Relaxed surfaces of Si3Ti13B20 (P-6m2)

Miller indices refer to the conventional cell with roughly a = 3.0 Å, c = 44.2 Å. A slab's termination, or an adsorbate's site, needn't be the most stable one. Unless it was free, the lattice is the bulk crystal's, which may come from another functional.

A (0001) slab with B12SiTi5 beyond the crystal's formula (B72Si10Ti44), relaxed in r2SCAN:
126
Lattice="3.0153 0 0 0 5.2227 0 0 0 88.7511" pbc="T T F"
Si 0.001 3.794 7.274
Si 1.509 0.496 7.351
Ti 1.508 2.604 9.286
Ti 0.001 0.006 9.462
B 0 1.751 10.928
B 0 3.477 10.946
B 1.508 0.88 10.965
B 1.508 4.346 10.953
Ti 0 0.002 12.577
Ti 1.508 2.615 12.568
B 1.508 0.873 14.192
B 0 1.744 14.186
B 0 3.484 14.189
B 1.508 4.354 14.19
Ti 0 0.002 15.807
Ti 1.507 2.613 15.808
B 1.507 0.873 17.42
B 3.015 1.743 17.418
B 3.015 3.484 17.419
B 1.507 4.354 17.418
Ti 3.015 0.002 19.032
Ti 1.507 2.613 19.031
B 1.507 0.872 20.646
B 3.014 1.743 20.645
B 3.014 3.483 20.646
B 1.507 4.354 20.645
Ti 3.014 0.001 22.259
Ti 1.506 2.613 22.259
B 1.506 0.872 23.873
B 3.014 1.742 23.873
B 3.014 3.483 23.873
B 1.506 4.354 23.873
Ti 3.014 0.001 25.487
Ti 1.506 2.613 25.487
B 1.506 0.871 27.1
B 3.014 1.742 27.1
B 3.014 3.483 27.1
B 1.506 4.353 27.1
Ti 3.014 0.001 28.711
Ti 1.506 2.612 28.711
B 1.506 0.871 30.328
B 3.014 1.741 30.33
B 3.014 3.482 30.328
B 1.506 4.353 30.33
Ti 3.014 0 31.945
Ti 1.506 2.612 31.945
B 1.506 0.87 33.563
B 3.014 1.741 33.578
B 3.014 3.482 33.562
B 1.506 4.352 33.578
Ti 3.014 0 35.133
Ti 1.506 2.611 35.133
Si 1.506 0.869 37.166
Si 3.014 3.481 37.166
Ti 1.507 2.611 39.193
Ti 3.014 5.222 39.193
B 1.507 0.87 40.787
B 3.015 1.741 40.752
B 3.015 3.481 40.787
B 1.507 4.352 40.752
Ti 3.015 0 42.345
Ti 1.507 2.611 42.345
Si 0 1.741 44.376
Si 1.508 4.353 44.376
Ti 0 0 46.406
Ti 1.508 2.611 46.406
B 1.508 0.87 47.964
B 0.001 1.741 48
B 0.001 3.481 47.964
B 1.508 4.352 48
Ti 1.509 2.611 49.558
Ti 0.001 5.222 49.558
Si 1.509 0.869 51.585
Si 0.001 3.481 51.585
Ti 0.002 0 53.618
Ti 1.509 2.611 53.618
B 1.509 0.87 55.189
B 0.002 1.741 55.173
B 0.002 3.482 55.189
B 1.509 4.352 55.173
Ti 0.002 0 56.806
Ti 1.51 2.612 56.806
B 1.509 0.871 58.423
B 0.002 1.741 58.421
B 0.002 3.482 58.423
B 1.509 4.353 58.421
Ti 0.002 0.001 60.04
Ti 1.509 2.612 60.04
B 1.509 0.871 61.651
B 0.002 1.742 61.651
B 0.002 3.483 61.651
B 1.509 4.353 61.651
Ti 0.002 0.001 63.264
Ti 1.509 2.613 63.264
B 1.509 0.872 64.878
B 0.001 1.742 64.878
B 0.001 3.483 64.878
B 1.509 4.354 64.878
Ti 0.001 0.001 66.492
Ti 1.509 2.613 66.492
B 1.509 0.872 68.105
B 0.001 1.743 68.106
B 0.001 3.483 68.105
B 1.509 4.354 68.106
Ti 0.001 0.002 69.719
Ti 1.508 2.613 69.72
B 1.508 0.873 71.331
B 0 1.743 71.333
B 0 3.484 71.332
B 1.508 4.354 71.333
Ti 0 0.002 72.944
Ti 1.508 2.613 72.943
B 1.508 0.873 74.559
B 0 1.744 74.565
B 0 3.484 74.562
B 1.508 4.354 74.561
Ti 0 0.002 76.174
Ti 1.507 2.615 76.183
B 1.507 0.88 77.786
B 3.015 1.751 77.823
B 3.015 3.477 77.805
B 1.507 4.346 77.798
Ti 3.015 0.006 79.289
Ti 1.507 2.604 79.465
Si 1.507 0.496 81.4
Si 3.014 3.794 81.477

A (0001) slab with Si2 beyond the crystal's formula (B40Si8Ti26), relaxed in r2SCAN:
74
Lattice="3.0153 0 0 0 5.2227 0 0 0 58.9349" pbc="T T F"
Si 2.988 1.464 7.267
Si 1.48 4.762 7.354
Ti 1.48 2.628 9.28
Ti 2.988 0 9.457
B 2.988 3.48 10.926
B 1.48 0.884 10.953
B 2.988 1.753 10.965
B 1.48 4.351 10.984
Ti 2.988 0.004 12.539
Ti 1.48 2.615 12.525
Si 1.482 0.882 14.559
Si 2.989 3.482 14.557
Ti 2.99 0.007 16.591
Ti 1.483 2.62 16.594
B 2.991 1.749 18.147
B 1.483 4.361 18.147
B 1.483 0.879 18.162
B 2.991 3.49 18.163
Ti 2.991 0.009 19.78
Ti 1.484 2.62 19.781
B 1.484 0.88 21.397
B 2.992 1.75 21.395
B 2.992 3.491 21.397
B 1.484 4.361 21.395
Ti 2.993 0.01 23.014
Ti 1.485 2.621 23.015
B 1.486 0.88 24.626
B 2.993 1.751 24.625
B 2.993 3.492 24.626
B 1.486 4.362 24.625
Ti 2.994 0.01 26.239
Ti 1.486 2.622 26.239
B 1.487 0.881 27.853
B 2.995 1.751 27.853
B 2.995 3.492 27.853
B 1.487 4.363 27.853
Ti 2.995 0.011 29.467
Ti 1.488 2.622 29.467
B 1.488 0.881 31.081
B 2.996 1.752 31.081
B 2.996 3.493 31.081
B 1.488 4.363 31.081
Ti 2.997 0.011 32.695
Ti 1.489 2.623 32.695
B 1.49 0.882 34.308
B 2.997 1.752 34.308
B 2.997 3.493 34.308
B 1.49 4.364 34.309
Ti 2.998 0.012 35.919
Ti 1.49 2.623 35.919
B 1.491 0.882 37.537
B 2.998 1.753 37.538
B 2.998 3.494 37.537
B 1.491 4.364 37.539
Ti 2.999 0.012 39.154
Ti 1.491 2.623 39.154
B 1.492 0.882 40.771
B 2.999 1.753 40.787
B 2.999 3.494 40.772
B 1.492 4.365 40.787
Ti 3 0.012 42.341
Ti 1.492 2.624 42.341
Si 1.492 0.887 44.377
Si 3 3.489 44.376
Ti 3.001 0.013 46.406
Ti 1.493 2.623 46.409
B 1.493 0.887 47.987
B 3.001 1.757 47.971
B 3.001 3.49 47.989
B 1.493 4.362 47.968
Ti 3.001 0.013 49.509
Ti 1.493 2.625 49.598
Si 3.002 1.454 51.643
Si 3.002 3.8 51.65

A (0001) slab with B12Ti7 beyond the crystal's formula (B32Si3Ti20), relaxed in r2SCAN:
55
Lattice="3.0153 0 0 -1.5077 2.6114 0 0 0 78.307" pbc="T T F"
Ti 0 0 7.428
B 1.508 0.87 8.963
B 0 1.741 8.963
Ti 0 0 10.587
B 1.508 0.87 12.204
B 0 1.741 12.204
Ti 0 0 13.823
B 1.508 0.87 15.431
B 0 1.741 15.431
Ti 0 0 17.042
B 1.508 0.87 18.657
B 0 1.741 18.657
Ti 0 0 20.272
B 1.508 0.87 21.883
B 0 1.741 21.883
Ti 0 0 23.493
B 1.508 0.87 25.11
B 0 1.741 25.112
Ti 0 0 26.727
B 1.508 0.87 28.345
B 0 1.741 28.36
Ti 0 0 29.914
Si 1.508 0.87 31.947
Ti 0 0 33.972
B 0 1.741 35.53
B 1.508 0.87 35.565
Ti 0 0 37.123
Si 0 1.741 39.153
Ti 0 0 41.184
B 1.508 0.87 42.742
B 0 1.741 42.777
Ti 0 0 44.335
Si 1.508 0.87 46.36
Ti 0 0 48.393
B 0 1.741 49.947
B 1.508 0.87 49.962
Ti 0 0 51.58
B 1.508 0.87 53.197
B 0 1.741 53.195
Ti 0 0 54.814
B 1.508 0.87 56.424
B 0 1.741 56.424
Ti 0 0 58.035
B 1.508 0.87 59.65
B 0 1.741 59.65
Ti 0 0 61.265
B 1.508 0.87 62.876
B 0 1.741 62.876
Ti 0 0 64.484
B 1.508 0.87 66.103
B 0 1.741 66.103
Ti 0 0 67.72
B 1.508 0.87 69.344
B 0 1.741 69.344
Ti 0 0 70.879
